Relaxed structures: P4/mmm MnPd(101) on P63/mmc Ru(10-11)

2 cells of MnPd(101) on 4 of Ru(10-11), with [1-1-1] along [1-210]; the film is strained by +3.5% and −2.6% in the plane and −0.5% along its normal. The learned potential PET-MAD placed the film on the substrate, for up to three pairs of terminations. DFT then relaxed up to 6 Å on each side of the interface, with the rest of the substrate held and the rest of the film rigid, and the same atoms of each slab alone.

The interface (24 Mn, 24 Pd and 48 Ru atoms), relaxed in r2SCAN+rVV10:
96
Lattice="-5.3983 0 0 0 -9.7305 0 0 0 38.4" pbc="T T F"
Ru -2.7 -5.038 7.415
Ru -0.001 -5.038 7.415
Ru -4.05 -0.173 7.415
Ru -1.351 -0.173 7.415
Ru -4.049 -7.259 7.699
Ru -1.35 -7.259 7.699
Ru -2.699 -2.393 7.699
Ru 0 -2.393 7.699
Ru -2.701 -8.813 9.371
Ru -0.002 -8.813 9.371
Ru -4.051 -3.947 9.371
Ru -1.352 -3.947 9.371
Ru -2.7 -6.187 9.675
Ru 0 -6.187 9.675
Ru -4.049 -1.321 9.675
Ru -1.35 -1.321 9.675
Ru -4.049 -7.674 11.425
Ru -1.35 -7.674 11.425
Ru -2.7 -2.808 11.425
Ru -0.001 -2.808 11.425
Ru -4.049 -5.054 11.761
Ru -1.35 -5.054 11.761
Ru -2.7 -0.189 11.761
Ru 0 -0.189 11.761
Ru -4.047 -1.671 13.448
Ru -2.7 -6.545 13.457
Ru 0 -6.547 13.462
Ru -1.351 -1.674 13.453
Ru -4.045 -8.781 13.804
Ru -1.352 -8.777 13.805
Ru -2.696 -3.923 13.785
Ru 0 -3.919 13.792
Ru -4.043 -5.385 15.497
Ru -1.349 -5.394 15.507
Ru -2.692 -0.515 15.53
Ru -0.007 -0.511 15.526
Ru -4.05 -2.782 15.84
Ru -1.351 -2.788 15.842
Ru -2.696 -7.667 15.889
Ru -5.393 -7.644 15.892
Ru -2.691 -4.298 17.525
Ru 0 -4.283 17.542
Ru -4.045 -9.173 17.58
Ru -1.344 -9.182 17.582
Ru -4.032 -6.49 17.834
Ru -1.349 -6.502 17.815
Ru -2.703 -1.71 17.791
Ru -0.002 -1.693 17.773
Mn -1.342 -3.046 19.726
Pd -4.055 -3.031 19.826
Mn -5.375 -5.449 19.927
Mn -2.662 -0.462 19.94
Mn -4.029 -7.869 19.977
Pd -2.678 -5.45 19.995
Pd -5.335 -0.475 20.023
Pd -1.311 -7.862 20.064
Mn -3.861 -4.473 22.132
Pd -1.151 -4.474 22.139
Mn -5.201 -2.081 22.102
Pd -2.502 -2.065 22.091
Mn -1.157 -9.371 22.206
Pd -3.85 -9.35 22.218
Pd -5.199 -6.909 22.205
Mn -2.509 -6.92 22.194
Mn -5.047 -8.425 24.402
Pd -2.345 -8.425 24.408
Pd -3.698 -5.984 24.396
Mn -1.003 -5.979 24.383
Pd -5.048 -3.561 24.375
Mn -2.351 -3.557 24.359
Mn -3.69 -1.148 24.369
Pd -0.996 -1.144 24.378
Mn -3.555 -7.503 26.609
Pd -0.856 -7.503 26.609
Mn -4.904 -5.071 26.609
Pd -2.205 -5.071 26.609
Pd -3.555 -2.638 26.609
Mn -0.856 -2.638 26.609
Pd -4.904 -0.206 26.609
Mn -2.205 -0.206 26.609
Pd -3.35 -9.002 28.829
Mn -0.651 -9.002 28.829
Pd -4.7 -6.569 28.829
Mn -2 -6.569 28.829
Mn -3.35 -4.137 28.829
Pd -0.651 -4.137 28.829
Mn -4.7 -1.704 28.829
Pd -2 -1.704 28.829
Mn -4.495 -8.068 31.049
Pd -1.796 -8.068 31.049
Pd -3.145 -5.635 31.049
Mn -0.446 -5.635 31.049
Pd -4.495 -3.203 31.049
Mn -1.796 -3.203 31.049
Mn -3.145 -0.77 31.049
Pd -0.446 -0.77 31.049

The strained slab of P4/mmm MnPd(101) alone (24 Mn and 24 Pd atoms), relaxed in r2SCAN+rVV10:
48
Lattice="-5.3983 0 0 0 -9.7305 0 0 0 25.6" pbc="T T F"
Mn -3.907 -7.843 7.206
Mn -5.256 -5.411 7.206
Mn -1.208 -2.978 7.206
Mn -2.557 -0.545 7.206
Pd -1.226 -7.859 7.29
Pd -2.576 -5.426 7.29
Pd -3.925 -2.994 7.29
Pd -5.275 -0.561 7.29
Mn -1.023 -9.33 9.444
Mn -2.372 -6.897 9.444
Mn -3.722 -4.465 9.444
Mn -5.071 -2.032 9.444
Pd -3.717 -9.326 9.463
Pd -5.067 -6.893 9.463
Pd -1.018 -4.46 9.463
Pd -2.368 -2.028 9.463
Mn -4.93 -8.407 11.679
Pd -2.228 -8.404 11.686
Pd -3.578 -5.971 11.686
Mn -0.881 -5.974 11.679
Pd -4.927 -3.539 11.686
Mn -2.231 -3.542 11.679
Mn -3.581 -1.109 11.679
Pd -0.878 -1.106 11.686
Mn -3.435 -7.48 13.91
Pd -0.735 -7.48 13.91
Mn -4.784 -5.047 13.91
Pd -2.085 -5.047 13.91
Pd -3.435 -2.615 13.91
Mn -0.735 -2.615 13.91
Pd -4.784 -0.182 13.91
Mn -2.085 -0.182 13.91
Pd -3.23 -8.978 16.13
Mn -0.53 -8.978 16.13
Pd -4.579 -6.546 16.13
Mn -1.88 -6.546 16.13
Mn -3.23 -4.113 16.13
Pd -0.53 -4.113 16.13
Mn -4.579 -1.681 16.13
Pd -1.88 -1.681 16.13
Mn -4.374 -8.044 18.349
Pd -1.675 -8.044 18.349
Pd -3.025 -5.612 18.349
Mn -0.326 -5.612 18.349
Pd -4.374 -3.179 18.349
Mn -1.675 -3.179 18.349
Mn -3.025 -0.747 18.349
Pd -0.326 -0.747 18.349
